Relaxed point defects in LiI3Cu2 (P3m1)

Each is one defect in a periodic cell, named by the atoms that it adds and removes. Nearby atoms may have rearranged, and its site needn't be the most stable one. Unless it was free, the lattice is the bulk crystal's, which may come from another functional.

One interstitial H atom (Cu18HI27Li9, charge +1), loosely relaxed in r2SCAN+rVV10:
55
Lattice="-12.8472 0 0 -6.4236 -11.126 0 -6.4236 3.7087 10.6245" pbc="T T T"
Li -14.933 -3.741 0.037
I -17.139 -7.397 2.698
I -12.871 -7.395 2.69
I -8.591 -7.391 2.715
I -15.014 -3.688 2.734
I -10.737 -3.692 2.691
I -6.446 -3.691 2.703
I -12.867 0.007 2.704
I -8.575 0.009 2.701
I -4.304 0.022 2.707
Cu -14.998 -8.655 3.503
Cu -19.286 -8.642 3.456
Cu -10.742 -8.64 3.527
Cu -17.159 -4.931 3.539
Cu -12.869 -4.935 3.541
Cu -8.595 -4.91 3.522
Cu -15.018 -1.219 3.544
Cu -10.711 -1.226 3.505
Cu -6.432 -1.229 3.54
I -14.975 -8.599 6.11
I -10.763 -8.614 6.118
I -19.471 -8.529 6.061
I -17.165 -4.921 6.128
I -12.891 -4.924 6.127
I -8.626 -4.913 6.116
I -10.752 -1.279 6.111
I -15.028 -1.217 6.131
I -6.45 -1.224 6.128
H -11.592 1.707 6.756
Cu -10.762 -6.155 6.971
Cu -19.333 -6.068 6.97
Cu -15.03 -6.131 6.986
Cu -17.164 -2.46 6.98
Cu -12.923 -2.479 6.984
Cu -8.578 -2.453 6.972
Cu -15.111 1.233 6.963
Cu -6.443 1.224 6.972
Cu -10.211 0.942 7.217
I -23.584 -6.161 9.566
I -19.303 -6.19 9.556
I -15.008 -6.162 9.576
I -21.434 -2.468 9.571
I -17.156 -2.461 9.577
I -12.874 -2.46 9.575
I -19.292 1.257 9.569
I -15.005 1.266 9.552
I -10.705 1.236 9.686
Li -21.457 -7.392 10.6
Li -12.868 -7.396 10.59
Li -17.143 -7.344 10.619
Li -19.29 -3.71 10.584
Li -15.016 -3.69 10.594
Li -10.734 -3.695 10.585
Li -17.148 0.017 10.581
Li -12.92 -0.015 10.615

One interstitial H atom (Cu18HI27Li9, charge -1), relaxed in r2SCAN+rVV10:
55
Lattice="-12.8472 0 0 -6.4236 -11.126 0 -6.4236 3.7087 10.6245" pbc="T T T"
Li -6.422 -10.558 0.161
Li -8.068 -7.697 0.156
Li -4.775 -7.696 0.158
H -6.421 -8.651 0.573
Cu -19.269 -8.664 2.139
I -12.844 -7.424 2.695
I -14.987 -3.711 2.697
I -10.699 -3.706 2.696
I -6.419 -3.677 2.73
I -8.534 -0.016 2.727
I -4.303 -0.014 2.729
I -8.617 -7.384 2.848
I -17.075 -7.389 2.851
I -12.845 -0.063 2.854
Cu -12.839 -4.957 3.526
Cu -14.945 -8.687 3.58
Cu -10.741 -8.685 3.582
Cu -17.128 -4.902 3.584
Cu -8.557 -4.9 3.585
Cu -15.027 -1.27 3.587
Cu -10.657 -1.266 3.584
Cu -6.417 -1.241 3.671
I -19.28 -8.654 6.112
I -12.846 -4.942 6.115
I -14.977 -8.695 6.16
I -10.724 -8.696 6.161
I -17.161 -4.911 6.164
I -8.536 -4.909 6.164
I -15.041 -1.226 6.163
I -10.659 -1.221 6.16
I -6.427 -1.234 6.262
Cu -12.849 -2.445 6.844
Cu -15.009 -6.197 6.86
Cu -10.682 -6.2 6.86
Cu -19.272 -6.245 6.996
Cu -14.943 1.258 6.996
Cu -10.761 1.265 6.994
Cu -17.129 -2.485 7.117
Cu -8.574 -2.482 7.115
Cu -6.428 1.241 7.115
I -23.427 -6.253 9.445
I -15.113 -6.254 9.446
I -12.847 -2.322 9.431
I -19.27 -6.156 9.607
I -15.01 1.222 9.609
I -10.683 1.223 9.607
I -21.553 -2.558 9.697
I -16.987 -2.558 9.697
I -19.27 1.397 9.696
Li -19.27 -3.639 10.556
Li -21.354 -0.034 10.561
Li -17.186 -0.035 10.558
Li -12.846 0.042 10.617
Li -14.952 3.69 10.618
Li -10.741 3.689 10.619

One interstitial H atom (Cu18HI27Li9, atomic moments summing to 0.7 μB), relaxed in r2SCAN+rVV10:
55
Lattice="-12.8472 0 0 -6.4236 -11.126 0 -6.4236 3.7087 10.6245" pbc="T T T"
Li -14.842 -3.793 0.094
I -8.682 -7.342 2.57
I -17.172 -7.406 2.717
I -12.909 -7.387 2.692
I -10.758 -3.665 2.689
I -6.463 -3.693 2.709
I -12.879 0.035 2.71
I -8.584 0.013 2.698
I -4.31 0.035 2.709
I -15.017 -3.689 2.784
Cu -19.387 -8.59 3.414
Cu -15.03 -8.657 3.548
Cu -10.751 -8.616 3.523
Cu -8.619 -4.922 3.526
Cu -10.729 -1.201 3.542
Cu -6.439 -1.226 3.539
Cu -17.176 -4.943 3.554
Cu -12.863 -4.937 3.569
Cu -15.017 -1.2 3.555
I -19.715 -8.402 5.938
I -14.929 -8.628 6.134
I -10.812 -8.603 6.11
I -17.168 -4.947 6.142
I -8.656 -4.873 6.113
I -10.711 -1.3 6.13
I -15.009 -1.203 6.144
I -6.434 -1.23 6.126
I -12.898 -4.918 6.153
H -11.489 1.715 6.775
Cu -17.135 -2.477 6.931
Cu -15.136 1.254 6.948
Cu -15.025 -6.173 6.972
Cu -10.753 -6.155 6.96
Cu -19.359 -6.076 6.954
Cu -12.884 -2.458 6.975
Cu -8.555 -2.449 6.983
Cu -6.432 1.212 6.979
Cu -10.24 0.961 7.263
I -19.282 -6.209 9.547
I -17.173 -2.45 9.532
I -14.974 1.258 9.544
I -23.58 -6.166 9.564
I -15.006 -6.189 9.571
I -21.407 -2.5 9.583
I -12.849 -2.455 9.572
I -19.248 1.243 9.579
I -10.586 1.16 9.801
Li -15.027 -3.685 10.493
Li -21.442 -7.4 10.589
Li -17.142 -7.416 10.602
Li -12.864 -7.408 10.608
Li -19.265 -3.743 10.593
Li -10.722 -3.698 10.613
Li -17.1 0.013 10.59
Li -12.862 0.011 10.603
